Relaxed structures from a DFT study of Cl at the Σ13 (510)[001] symmetric tilt grain boundary in bcc Mo

They can include metastable forms and reference structures, such as a clean host or a free molecule. Learned potentials proposed many of the starting structures, and made any amorphous part.

A periodic cell (1 Cl and 125 Mo atoms), relaxed in r2SCAN with the first 18 atoms held:
126
Lattice="4.7262 8.0329 0 -4.7262 8.0329 0 0 0 26.3832" pbc="T T T"
Mo -3.151 6.823 0
Mo 0 6.823 0
Mo 3.151 6.823 0
Mo -3.151 9.971 0
Mo 0 9.97 0
Mo 3.151 9.97 0
Mo 0 3.778 1.269
Mo -1.575 11.81 1.269
Mo 1.575 11.81 1.269
Mo 0 0.577 1.606
Mo -1.575 8.61 1.606
Mo 1.575 8.61 1.606
Mo 0 0.577 24.777
Mo -1.575 8.61 24.777
Mo 1.575 8.61 24.777
Mo 0 3.778 25.114
Mo -1.575 11.81 25.114
Mo 1.575 11.81 25.114
Mo -1.591 5.63 2.201
Mo 1.56 5.629 2.201
Mo -0.015 13.663 2.199
Mo -3.175 10.493 2.981
Mo -0.024 10.493 2.98
Mo 3.128 10.493 2.979
Mo -3.177 7.409 3.46
Mo -0.026 7.408 3.458
Mo 3.124 7.408 3.46
Mo -0.041 4.347 4.18
Mo -1.619 12.379 4.177
Mo 1.534 12.379 4.174
Mo -0.042 1.223 4.745
Mo -1.618 9.256 4.748
Mo 1.533 9.255 4.745
Mo -1.628 6.181 5.343
Mo 1.521 6.18 5.343
Mo -0.054 14.214 5.337
Mo -1.636 3.082 5.998
Mo 1.512 3.083 6.006
Mo -0.063 11.116 5.996
Mo -3.217 8.032 6.608
Mo -0.067 8.03 6.599
Mo 3.084 8.031 6.607
Mo -0.072 4.948 7.225
Mo -1.652 12.978 7.214
Mo 1.5 12.976 7.203
Mo -0.082 1.848 7.867
Mo -1.661 9.882 7.873
Mo 1.491 9.874 7.862
Mo -1.658 6.811 8.463
Mo 1.491 6.806 8.464
Mo -0.084 14.838 8.46
Mo -1.676 3.675 9.024
Mo -0.107 11.718 9.028
Mo 1.478 3.681 9.057
Mo -0.095 8.642 9.742
Mo 3.068 8.659 9.747
Mo -3.244 8.661 9.753
Mo -0.148 5.54 10.228
Mo -3.276 5.57 10.213
Mo 3.02 5.572 10.241
Mo -0.13 2.413 11.026
Mo 1.445 10.434 10.972
Mo -1.745 10.462 11.009
Mo -1.614 7.459 11.633
Mo 1.494 7.46 11.619
Mo -0.068 15.493 11.564
Mo -1.814 4.228 11.935
Mo -0.177 12.248 11.928
Mo 1.33 4.35 11.99
Mo -3.232 6.091 13.173
Mo 3.234 6.091 13.212
Cl 0.003 6.358 13.187
Mo -3.134 9.231 13.205
Mo 3.134 9.232 13.176
Mo -0.001 9.482 13.193
Mo -1.338 4.346 14.396
Mo 1.812 4.231 14.45
Mo 0.177 12.25 14.453
Mo 1.615 7.462 14.75
Mo -1.489 7.457 14.764
Mo 0.07 15.494 14.818
Mo 0.13 2.413 15.356
Mo -1.445 10.434 15.408
Mo 1.744 10.462 15.374
Mo -3.022 5.572 16.142
Mo 0.146 5.54 16.153
Mo 3.274 5.569 16.171
Mo 0.094 8.642 16.64
Mo -3.068 8.657 16.634
Mo 3.244 8.661 16.63
Mo -1.48 3.681 17.328
Mo 1.674 3.673 17.359
Mo 0.105 11.718 17.355
Mo -1.489 6.807 17.92
Mo 1.657 6.811 17.92
Mo 0.084 14.839 17.923
Mo 0.08 1.848 18.516
Mo -1.492 9.874 18.519
Mo 1.659 9.881 18.51
Mo 0.073 4.949 19.157
Mo -1.5 12.976 19.179
Mo 1.652 12.978 19.169
Mo -3.084 8.031 19.776
Mo 0.067 8.03 19.785
Mo 3.218 8.032 19.776
Mo -1.51 3.083 20.378
Mo 1.638 3.08 20.386
Mo 0.065 11.116 20.387
Mo -1.521 6.18 21.041
Mo 1.629 6.179 21.04
Mo 0.055 14.213 21.046
Mo 0.043 1.221 21.638
Mo -1.531 9.254 21.637
Mo 1.62 9.255 21.635
Mo 0.042 4.347 22.204
Mo -1.533 12.378 22.209
Mo 1.619 12.379 22.206
Mo -3.124 7.409 22.923
Mo 0.027 7.409 22.926
Mo 3.177 7.41 22.923
Mo -3.128 10.492 23.404
Mo 0.024 10.494 23.404
Mo 3.175 10.493 23.402
Mo -1.561 5.629 24.182
Mo 1.59 5.63 24.183
Mo 0.014 13.663 24.186

A periodic cell (1 Cl and 126 Mo atoms), relaxed in r2SCAN with the first 18 atoms held:
127
Lattice="4.7262 8.0329 0 -4.7262 8.0329 0 0 0 26.3832" pbc="T T T"
Mo -3.151 6.823 0
Mo 0 6.823 0
Mo 3.151 6.823 0
Mo -3.151 9.971 0
Mo 0 9.97 0
Mo 3.151 9.97 0
Mo 0 3.778 1.269
Mo -1.575 11.81 1.269
Mo 1.575 11.81 1.269
Mo 0 0.577 1.606
Mo -1.575 8.61 1.606
Mo 1.575 8.61 1.606
Mo 0 0.577 24.777
Mo -1.575 8.61 24.777
Mo 1.575 8.61 24.777
Mo 0 3.778 25.114
Mo -1.575 11.81 25.114
Mo 1.575 11.81 25.114
Mo -1.576 5.63 2.173
Mo 1.574 5.631 2.177
Mo -0.001 13.664 2.173
Mo -3.151 10.491 2.963
Mo 0 10.492 2.963
Mo 3.15 10.492 2.962
Mo -3.151 7.407 3.432
Mo 0 7.41 3.433
Mo 3.151 7.409 3.432
Mo -0.001 4.352 4.147
Mo -1.577 12.385 4.147
Mo 1.575 12.383 4.147
Mo 0 1.225 4.71
Mo -1.578 9.258 4.71
Mo 1.574 9.253 4.71
Mo -1.576 6.184 5.298
Mo 1.574 6.18 5.296
Mo -0.001 14.217 5.298
Mo -1.576 3.09 5.956
Mo 1.573 3.089 5.957
Mo -0.003 11.123 5.956
Mo -3.153 8.035 6.555
Mo -0.002 8.034 6.558
Mo 3.149 8.033 6.558
Mo 0.001 4.958 7.174
Mo -1.582 12.99 7.174
Mo 1.573 12.989 7.168
Mo -0.004 1.853 7.796
Mo -1.579 9.886 7.796
Mo 1.571 9.888 7.781
Mo -1.579 6.807 8.403
Mo 1.572 6.817 8.393
Mo -0.002 14.84 8.403
Mo -1.583 3.694 8.972
Mo 1.572 3.699 8.981
Mo 0.001 11.727 8.972
Mo -0.008 8.65 9.674
Mo 3.154 8.649 9.673
Mo -3.153 8.653 9.671
Mo -3.155 5.59 10.181
Mo 0 5.582 10.204
Mo 3.142 5.579 10.204
Mo 1.569 10.436 10.779
Mo 0.007 2.43 10.874
Mo -1.595 10.465 10.876
Mo -1.593 7.471 11.538
Mo 1.575 7.457 11.511
Mo 0.017 15.504 11.537
Mo -1.543 4.332 11.888
Mo 1.564 4.254 11.935
Mo -0.05 12.365 11.891
Mo -3.149 6.144 13.193
Mo 0.025 6.165 13.193
Mo 3.131 6.165 13.192
Mo -0.448 9.308 13.189
Mo 3.601 9.305 13.193
Mo -3.149 9.407 13.193
Cl 1.579 10.593 13.193
Mo -1.522 4.332 14.495
Mo 1.589 4.254 14.451
Mo -0.03 12.364 14.496
Mo -1.586 7.472 14.846
Mo 0.022 15.504 14.847
Mo 1.581 7.457 14.874
Mo 0.022 2.433 15.509
Mo -1.58 10.464 15.51
Mo 1.584 10.437 15.607
Mo -3.144 5.591 16.204
Mo 0.011 5.58 16.18
Mo 3.154 5.581 16.181
Mo 0.001 8.649 16.711
Mo 3.163 8.649 16.71
Mo -3.145 8.654 16.713
Mo -1.572 3.694 17.413
Mo 1.582 3.7 17.405
Mo 0.011 11.728 17.413
Mo -1.57 6.809 17.981
Mo 1.581 6.819 17.993
Mo 0.006 14.842 17.982
Mo 0.004 1.854 18.588
Mo -1.571 9.887 18.588
Mo 1.579 9.89 18.603
Mo 0.008 4.959 19.209
Mo -1.574 12.991 19.209
Mo 1.58 12.99 19.216
Mo -3.146 8.036 19.83
Mo 0.005 8.035 19.826
Mo 3.156 8.034 19.826
Mo -1.569 3.09 20.429
Mo 1.581 3.09 20.428
Mo 0.004 11.124 20.429
Mo -1.571 6.184 21.086
Mo 1.58 6.18 21.088
Mo 0.005 14.218 21.086
Mo 0.005 1.225 21.673
Mo -1.573 9.258 21.673
Mo 1.579 9.253 21.673
Mo 0.004 4.353 22.236
Mo -1.572 12.386 22.236
Mo 1.579 12.383 22.235
Mo -3.148 7.408 22.952
Mo 0.002 7.41 22.951
Mo 3.154 7.41 22.951
Mo -3.148 10.492 23.421
Mo 0.003 10.493 23.421
Mo 3.153 10.493 23.421
Mo -1.574 5.631 24.211
Mo 1.577 5.631 24.208
Mo 0.001 13.665 24.212

A slab (1 Cl and 126 Mo atoms), relaxed in r2SCAN with the first 18 atoms held:
127
Lattice="4.7262 8.0329 0 -4.7262 8.0329 0 0 0 38.15" pbc="T T F"
Mo -0.001 0.581 16.855
Mo -1.576 8.614 16.855
Mo 1.574 8.614 16.855
Mo -0.001 3.778 17.191
Mo -1.576 11.811 17.191
Mo 1.574 11.811 17.191
Mo -3.152 6.834 18.464
Mo -0.001 6.834 18.464
Mo 3.15 6.834 18.464
Mo -3.152 9.975 18.459
Mo -0.001 9.975 18.459
Mo 3.15 9.975 18.459
Mo -0.001 3.777 19.731
Mo -1.576 11.81 19.731
Mo 1.574 11.81 19.731
Mo -0.001 0.579 20.065
Mo -1.576 8.612 20.065
Mo 1.574 8.612 20.065
Mo -1.575 4.22 6.505
Mo 1.575 4.221 6.505
Mo 0 12.253 6.505
Mo -1.575 7.398 7.107
Mo 1.576 7.396 7.107
Mo -0.001 15.431 7.108
Mo 0 2.529 7.527
Mo -1.575 10.561 7.527
Mo 1.575 10.562 7.527
Mo -3.151 5.58 8.118
Mo 0 5.58 8.118
Mo 3.151 5.58 8.119
Mo -3.151 8.634 8.734
Mo 0 8.634 8.733
Mo 3.151 8.634 8.734
Mo -1.576 3.692 9.407
Mo 1.575 3.692 9.407
Mo 0 11.725 9.407
Mo -1.575 6.795 10.054
Mo 1.575 6.795 10.054
Mo 0 14.828 10.054
Mo 0 1.841 10.616
Mo -1.576 9.874 10.616
Mo 1.575 9.874 10.616
Mo 0 4.948 11.225
Mo -1.576 12.981 11.225
Mo 1.575 12.981 11.225
Mo -3.151 8.029 11.87
Mo 0 8.029 11.87
Mo 3.151 8.029 11.87
Mo -1.576 3.088 12.464
Mo 1.575 3.088 12.464
Mo 0 11.121 12.464
Mo -1.576 6.181 13.14
Mo 1.575 6.181 13.14
Mo 0 14.214 13.14
Mo 0 1.228 13.718
Mo -1.576 9.261 13.719
Mo 1.575 9.261 13.719
Mo 0 4.35 14.279
Mo -1.576 12.383 14.279
Mo 1.575 12.383 14.279
Mo -3.151 7.412 15.007
Mo -0.001 7.412 15.007
Mo 3.15 7.412 15.007
Mo -3.151 10.496 15.478
Mo -0.001 10.495 15.478
Mo 3.15 10.496 15.478
Mo -1.576 5.632 16.269
Mo 1.575 5.632 16.269
Mo -0.001 13.665 16.269
Mo -1.576 5.632 20.656
Mo 1.574 5.632 20.656
Mo -0.001 13.665 20.655
Mo -3.152 10.503 21.436
Mo -0.001 10.502 21.438
Mo 3.15 10.503 21.436
Mo -3.152 7.416 21.91
Mo -0.001 7.415 21.91
Mo 3.15 7.416 21.91
Mo -0.001 4.356 22.64
Mo -1.577 12.388 22.64
Mo 1.575 12.388 22.64
Mo -0.001 1.235 23.199
Mo -1.576 9.268 23.198
Mo 1.575 9.268 23.198
Mo -1.577 6.194 23.797
Mo 1.575 6.194 23.797
Mo -0.001 14.227 23.793
Mo -1.575 3.106 24.463
Mo 1.574 3.106 24.463
Mo -0.001 11.14 24.466
Mo -3.151 8.041 25.037
Mo -0.001 8.042 25.034
Mo 3.15 8.041 25.037
Mo -0.001 4.962 25.679
Mo -1.575 12.994 25.679
Mo 1.574 12.994 25.679
Mo -0.001 1.869 26.3
Mo -1.575 9.903 26.3
Mo 1.574 9.903 26.3
Mo -1.574 6.815 26.915
Mo 1.572 6.815 26.915
Mo -0.001 14.846 26.909
Mo -1.579 3.716 27.541
Mo 1.578 3.716 27.541
Mo -0.001 11.753 27.54
Mo -3.143 8.668 28.113
Mo -0.001 8.668 28.109
Mo 3.142 8.668 28.113
Mo -3.14 5.557 28.74
Mo -0.001 5.557 28.739
Mo 3.138 5.557 28.74
Mo -0.001 2.465 29.42
Mo -1.569 10.502 29.436
Mo 1.568 10.502 29.436
Mo -1.583 7.456 30.038
Mo 1.581 7.456 30.038
Mo -0.001 15.462 30
Mo -1.585 4.413 30.617
Mo 1.584 4.413 30.617
Mo -0.001 12.449 30.634
Mo -0.001 9.298 31.043
Mo -3.243 9.265 31.127
Mo 3.241 9.265 31.127
Mo -0.001 6.116 31.637
Mo -3.142 6.088 31.652
Mo 3.141 6.087 31.652
Cl -0.001 1.391 33.141

A slab (1 Cl and 126 Mo atoms), relaxed in r2SCAN with the first 18 atoms held:
127
Lattice="4.7262 8.0329 0 -4.7262 8.0329 0 0 0 38.15" pbc="T T F"
Mo -0.001 0.581 16.855
Mo -1.576 8.614 16.855
Mo 1.574 8.614 16.855
Mo -0.001 3.778 17.191
Mo -1.576 11.811 17.191
Mo 1.574 11.811 17.191
Mo -3.152 6.834 18.464
Mo -0.001 6.834 18.464
Mo 3.15 6.834 18.464
Mo -3.152 9.975 18.459
Mo -0.001 9.975 18.459
Mo 3.15 9.975 18.459
Mo -0.001 3.777 19.731
Mo -1.576 11.81 19.731
Mo 1.574 11.81 19.731
Mo -0.001 0.579 20.065
Mo -1.576 8.612 20.065
Mo 1.574 8.612 20.065
Cl -0.001 4.459 4.461
Mo -1.521 4.228 6.438
Mo 1.519 4.228 6.438
Mo -0.001 12.258 6.502
Mo -1.601 7.416 7.118
Mo 1.599 7.415 7.118
Mo -0.002 15.394 7.103
Mo -1.581 10.572 7.523
Mo 1.579 10.572 7.522
Mo -0.001 2.511 7.57
Mo -3.148 5.572 8.11
Mo -0.001 5.572 8.136
Mo 3.146 5.572 8.11
Mo -3.141 8.623 8.731
Mo -0.001 8.624 8.731
Mo 3.139 8.623 8.731
Mo -1.581 3.691 9.397
Mo 1.579 3.691 9.397
Mo -0.001 11.721 9.399
Mo -1.578 6.791 10.059
Mo 1.576 6.791 10.059
Mo -0.001 14.826 10.064
Mo -0.001 1.846 10.621
Mo -1.574 9.872 10.615
Mo 1.572 9.872 10.615
Mo -0.001 4.948 11.228
Mo -1.576 12.977 11.224
Mo 1.573 12.977 11.224
Mo -3.154 8.028 11.868
Mo -0.001 8.029 11.869
Mo 3.151 8.028 11.868
Mo -1.577 3.085 12.46
Mo 1.575 3.085 12.46
Mo -0.001 11.121 12.461
Mo -1.576 6.177 13.141
Mo 1.574 6.177 13.141
Mo -0.001 14.21 13.141
Mo -0.001 1.226 13.721
Mo -1.576 9.258 13.718
Mo 1.574 9.258 13.718
Mo -0.001 4.347 14.28
Mo -1.576 12.38 14.28
Mo 1.574 12.38 14.28
Mo -3.152 7.411 15.008
Mo -0.001 7.41 15.006
Mo 3.15 7.411 15.007
Mo -3.152 10.494 15.477
Mo -0.001 10.493 15.478
Mo 3.15 10.494 15.477
Mo -1.577 5.631 16.27
Mo 1.575 5.631 16.27
Mo -0.001 13.664 16.269
Mo -1.576 5.63 20.657
Mo 1.574 5.63 20.657
Mo -0.001 13.663 20.657
Mo -3.152 10.499 21.437
Mo -0.001 10.499 21.437
Mo 3.15 10.499 21.437
Mo -3.152 7.411 21.91
Mo -0.001 7.411 21.91
Mo 3.15 7.411 21.91
Mo -0.001 4.349 22.641
Mo -1.577 12.382 22.641
Mo 1.574 12.382 22.641
Mo -0.001 1.227 23.199
Mo -1.577 9.26 23.199
Mo 1.574 9.26 23.199
Mo -1.577 6.185 23.797
Mo 1.574 6.185 23.797
Mo -0.001 14.218 23.797
Mo -1.577 3.098 24.465
Mo 1.574 3.098 24.465
Mo -0.001 11.131 24.465
Mo -3.152 8.03 25.034
Mo -0.001 8.03 25.034
Mo 3.15 8.03 25.034
Mo -0.001 4.948 25.68
Mo -1.577 12.981 25.68
Mo 1.574 12.981 25.68
Mo -0.001 1.856 26.3
Mo -1.577 9.889 26.3
Mo 1.574 9.889 26.3
Mo -1.577 6.798 26.916
Mo 1.574 6.798 26.916
Mo -0.001 14.831 26.916
Mo -1.577 3.702 27.545
Mo 1.574 3.702 27.545
Mo -0.001 11.735 27.545
Mo -3.152 8.651 28.105
Mo -0.001 8.651 28.105
Mo 3.15 8.652 28.105
Mo -3.152 5.546 28.746
Mo -0.001 5.546 28.746
Mo 3.15 5.546 28.746
Mo -0.001 2.456 29.432
Mo -1.577 10.489 29.432
Mo 1.574 10.489 29.432
Mo -1.577 7.434 30.032
Mo 1.574 7.434 30.032
Mo -0.001 15.467 30.033
Mo -1.577 4.39 30.626
Mo 1.574 4.39 30.626
Mo -0.002 12.423 30.627
Mo -3.151 9.248 31.054
Mo -0.002 9.246 31.054
Mo 3.149 9.25 31.053
Mo -3.152 6.084 31.651
Mo -0.001 6.085 31.651
Mo 3.149 6.083 31.651

A slab (1 Cl and 126 Mo atoms), relaxed in r2SCAN with the first 18 atoms held:
127
Lattice="4.7262 8.0329 0 -4.7262 8.0329 0 0 0 38.15" pbc="T T F"
Mo -0.001 0.581 16.855
Mo -1.576 8.614 16.855
Mo 1.574 8.614 16.855
Mo -0.001 3.778 17.191
Mo -1.576 11.811 17.191
Mo 1.574 11.811 17.191
Mo -3.152 6.834 18.464
Mo -0.001 6.834 18.464
Mo 3.15 6.834 18.464
Mo -3.152 9.975 18.459
Mo -0.001 9.975 18.459
Mo 3.15 9.975 18.459
Mo -0.001 3.777 19.731
Mo -1.576 11.81 19.731
Mo 1.574 11.81 19.731
Mo -0.001 0.579 20.065
Mo -1.576 8.612 20.065
Mo 1.574 8.612 20.065
Cl -0.001 3.08 4.874
Mo -1.617 4.182 6.468
Mo 1.615 4.182 6.468
Mo -0.001 12.354 6.527
Mo -1.594 7.399 7.116
Mo 1.592 7.398 7.116
Mo -0.001 15.391 7.095
Mo -0.001 2.447 7.515
Mo -1.582 10.579 7.546
Mo 1.579 10.579 7.546
Mo -3.161 5.598 8.139
Mo -0.001 5.574 8.108
Mo 3.159 5.598 8.139
Mo -3.14 8.632 8.734
Mo -0.001 8.624 8.733
Mo 3.138 8.632 8.734
Mo -1.571 3.688 9.384
Mo 1.569 3.688 9.384
Mo -0.001 11.724 9.41
Mo -1.573 6.791 10.058
Mo 1.571 6.791 10.058
Mo -0.001 14.832 10.072
Mo -0.001 1.849 10.6
Mo -1.575 9.874 10.62
Mo 1.573 9.874 10.62
Mo -0.001 4.947 11.216
Mo -1.578 12.981 11.232
Mo 1.576 12.981 11.232
Mo -3.152 8.031 11.871
Mo -0.001 8.029 11.87
Mo 3.15 8.031 11.871
Mo -1.575 3.087 12.456
Mo 1.573 3.087 12.456
Mo -0.001 11.122 12.464
Mo -1.576 6.178 13.141
Mo 1.574 6.178 13.141
Mo -0.001 14.212 13.145
Mo -0.001 1.226 13.718
Mo -1.577 9.26 13.72
Mo 1.574 9.26 13.72
Mo -0.001 4.346 14.277
Mo -1.576 12.38 14.282
Mo 1.574 12.38 14.282
Mo -3.152 7.411 15.009
Mo -0.001 7.41 15.007
Mo 3.149 7.411 15.009
Mo -3.153 10.495 15.477
Mo -0.001 10.494 15.478
Mo 3.151 10.495 15.477
Mo -1.576 5.631 16.268
Mo 1.574 5.631 16.268
Mo -0.001 13.665 16.272
Mo -1.576 5.63 20.657
Mo 1.574 5.63 20.657
Mo -0.001 13.663 20.657
Mo -3.152 10.499 21.437
Mo -0.001 10.499 21.437
Mo 3.15 10.499 21.437
Mo -3.152 7.411 21.91
Mo -0.001 7.411 21.91
Mo 3.15 7.411 21.91
Mo -0.001 4.349 22.64
Mo -1.577 12.382 22.64
Mo 1.574 12.382 22.64
Mo -0.001 1.228 23.199
Mo -1.577 9.261 23.199
Mo 1.574 9.261 23.199
Mo -1.577 6.185 23.797
Mo 1.574 6.185 23.797
Mo -0.001 14.218 23.797
Mo -1.577 3.098 24.465
Mo 1.574 3.098 24.465
Mo -0.001 11.131 24.465
Mo -3.152 8.03 25.034
Mo -0.001 8.03 25.034
Mo 3.15 8.03 25.034
Mo -0.001 4.949 25.68
Mo -1.577 12.982 25.68
Mo 1.574 12.982 25.68
Mo -0.001 1.856 26.3
Mo -1.577 9.889 26.3
Mo 1.574 9.889 26.3
Mo -1.577 6.799 26.915
Mo 1.574 6.799 26.915
Mo -0.001 14.832 26.915
Mo -1.577 3.702 27.545
Mo 1.574 3.702 27.545
Mo -0.001 11.735 27.545
Mo -3.152 8.652 28.105
Mo -0.001 8.652 28.105
Mo 3.15 8.652 28.105
Mo -3.152 5.547 28.745
Mo -0.001 5.547 28.745
Mo 3.149 5.547 28.745
Mo -0.001 2.457 29.432
Mo -1.577 10.49 29.432
Mo 1.574 10.49 29.432
Mo -1.577 7.435 30.032
Mo 1.574 7.435 30.032
Mo -0.001 15.468 30.032
Mo -1.577 4.391 30.625
Mo 1.574 4.391 30.625
Mo -0.001 12.424 30.626
Mo -3.151 9.249 31.053
Mo -0.002 9.248 31.053
Mo 3.149 9.25 31.053
Mo -3.152 6.086 31.65
Mo -0.001 6.086 31.649
Mo 3.149 6.085 31.65

A slab (1 Cl and 125 Mo atoms), relaxed in r2SCAN with the first 18 atoms held:
126
Lattice="4.7262 8.0329 0 -4.7262 8.0329 0 0 0 38.15" pbc="T T F"
Mo -0.001 0.581 16.855
Mo -1.576 8.614 16.855
Mo 1.574 8.614 16.855
Mo -0.001 3.778 17.191
Mo -1.576 11.811 17.191
Mo 1.574 11.811 17.191
Mo -3.152 6.834 18.464
Mo -0.001 6.834 18.464
Mo 3.15 6.834 18.464
Mo -3.152 9.975 18.459
Mo -0.001 9.975 18.459
Mo 3.15 9.975 18.459
Mo -0.001 3.777 19.731
Mo -1.576 11.81 19.731
Mo 1.574 11.81 19.731
Mo -0.001 0.579 20.065
Mo -1.576 8.612 20.065
Mo 1.574 8.612 20.065
Cl -3.152 10.572 5.584
Mo -1.616 4.26 6.546
Mo 0.038 12.293 6.546
Mo -1.59 7.376 7.099
Mo 1.574 7.408 7.129
Mo 0.012 15.408 7.099
Mo -0.018 2.495 7.532
Mo -1.559 10.527 7.532
Mo 1.574 10.544 7.582
Mo -3.152 5.571 8.132
Mo -0.018 5.591 8.14
Mo 3.167 5.591 8.14
Mo -3.152 8.608 8.745
Mo -0.007 8.65 8.732
Mo 3.156 8.65 8.732
Mo 1.574 3.699 9.335
Mo -1.576 3.694 9.425
Mo -0.001 11.726 9.425
Mo -1.563 6.8 10.051
Mo 1.574 6.771 10.059
Mo -0.015 14.833 10.051
Mo 0 1.854 10.614
Mo -1.577 9.887 10.614
Mo 1.574 9.873 10.628
Mo 0.007 4.946 11.233
Mo -1.585 12.979 11.233
Mo 1.574 12.984 11.23
Mo -3.152 8.037 11.883
Mo 0.001 8.027 11.864
Mo 3.148 8.028 11.864
Mo 1.574 3.094 12.445
Mo -1.577 3.086 12.47
Mo -0.001 11.119 12.47
Mo -1.574 6.182 13.135
Mo 1.574 6.181 13.147
Mo -0.003 14.215 13.135
Mo 0 1.226 13.719
Mo -1.578 9.259 13.719
Mo 1.574 9.262 13.723
Mo 0 4.348 14.28
Mo -1.577 12.381 14.28
Mo 1.574 12.385 14.282
Mo -3.152 7.412 15.018
Mo -0.003 7.412 15.003
Mo 3.151 7.412 15.003
Mo -3.152 10.498 15.474
Mo -0.001 10.495 15.481
Mo 3.15 10.495 15.481
Mo -1.576 5.632 16.264
Mo 1.574 5.631 16.273
Mo -0.002 13.665 16.264
Mo -1.576 5.631 20.656
Mo 1.574 5.63 20.657
Mo -0.001 13.664 20.657
Mo -3.152 10.498 21.437
Mo -0.001 10.499 21.437
Mo 3.149 10.499 21.437
Mo -3.152 7.411 21.91
Mo -0.001 7.411 21.91
Mo 3.15 7.411 21.91
Mo -0.001 4.349 22.64
Mo -1.577 12.382 22.64
Mo 1.574 12.382 22.64
Mo -0.001 1.227 23.199
Mo -1.576 9.26 23.199
Mo 1.574 9.261 23.199
Mo -1.577 6.185 23.797
Mo 1.574 6.185 23.797
Mo -0.001 14.218 23.797
Mo -1.577 3.098 24.465
Mo 1.574 3.098 24.465
Mo -0.001 11.131 24.465
Mo -3.152 8.03 25.034
Mo -0.001 8.03 25.034
Mo 3.15 8.03 25.034
Mo -0.001 4.949 25.68
Mo -1.577 12.981 25.68
Mo 1.574 12.981 25.68
Mo -0.001 1.856 26.3
Mo -1.577 9.889 26.3
Mo 1.574 9.889 26.3
Mo -1.577 6.799 26.915
Mo 1.574 6.798 26.915
Mo -0.001 14.832 26.915
Mo -1.577 3.702 27.545
Mo 1.574 3.702 27.545
Mo -0.001 11.735 27.545
Mo -3.152 8.651 28.105
Mo -0.001 8.651 28.105
Mo 3.149 8.651 28.105
Mo -3.152 5.546 28.746
Mo -0.001 5.546 28.745
Mo 3.149 5.546 28.745
Mo -0.001 2.456 29.432
Mo -1.577 10.489 29.432
Mo 1.574 10.489 29.432
Mo -1.577 7.434 30.032
Mo 1.574 7.434 30.032
Mo -0.001 15.467 30.032
Mo -1.577 4.39 30.625
Mo 1.574 4.39 30.625
Mo -0.001 12.423 30.626
Mo -3.152 9.248 31.053
Mo -0.002 9.247 31.053
Mo 3.149 9.249 31.053
Mo -3.152 6.085 31.649
Mo -0.002 6.085 31.649
Mo 3.149 6.085 31.649
